Relaxed point defects in Zn2SSe (R3m)

Each is one defect in a periodic cell, named by the atoms that it adds and removes. Nearby atoms may have rearranged, and its site needn't be the most stable one. Unless it was free, the lattice is the bulk crystal's, which may come from another functional.

One Se vacancy (S16Se15Zn32), relaxed in HSE06:
63
Lattice="7.8658 -4.5413 -6.4279 0 9.0827 -6.4279 7.8658 4.5413 6.4279" pbc="T T T"
Zn 7.866 4.541 -12.847
S 7.866 4.541 -10.499
Se 7.866 -0.042 -7.322
Se 5.884 3.397 -7.319
Se 9.847 3.397 -7.319
Se 3.896 6.833 -7.322
Se 7.866 6.83 -7.319
Se 11.835 6.833 -7.322
Zn 7.866 2.236 -6.482
Zn 5.869 5.694 -6.482
Zn 9.862 5.694 -6.482
S 5.885 -1.112 -4.071
S 9.847 -1.112 -4.071
S 3.925 2.266 -4.081
S 7.866 2.26 -4.103
S 11.807 2.266 -4.081
S 1.98 5.652 -4.071
S 5.891 5.682 -4.103
S 9.841 5.682 -4.103
S 13.752 5.652 -4.071
S 3.961 9.083 -4.071
S 7.866 9.092 -4.081
S 11.771 9.083 -4.071
Zn 7.866 4.541 -3.791
Zn 7.866 -2.256 -3.367
Zn 1.979 7.94 -3.367
Zn 13.752 7.94 -3.367
Zn 5.873 1.15 -3.309
Zn 9.858 1.15 -3.309
Zn 3.933 4.511 -3.309
Zn 11.799 4.511 -3.309
Zn 5.925 7.962 -3.309
Zn 9.806 7.962 -3.309
Se 1.985 1.146 -0.855
Se 13.747 1.146 -0.855
Se 5.962 1.298 -0.852
Se 9.769 1.298 -0.852
Se 4.106 4.514 -0.852
Se 11.626 4.514 -0.852
Se 6.009 7.811 -0.852
Se 9.722 7.811 -0.852
Se 7.866 11.332 -0.855
Zn 7.866 0.029 -0.017
Zn 3.998 0.059 0.001
Zn 11.734 0.059 0.001
Zn 2.05 3.433 0.001
Zn 13.682 3.433 0.001
Zn 6.378 3.683 -0.03
Zn 9.353 3.683 -0.03
Zn 7.866 6.259 -0.03
Zn 3.958 6.798 -0.017
Zn 11.774 6.798 -0.017
Zn 5.918 10.133 0.001
Zn 9.814 10.133 0.001
S 5.942 3.431 2.328
S 9.789 3.431 2.328
S 7.866 6.763 2.328
Zn 3.969 2.291 3.047
Zn 11.763 2.291 3.047
Zn 7.866 9.041 3.047
Zn 7.866 2.283 3.109
Zn 5.91 5.671 3.109
Zn 9.822 5.671 3.109
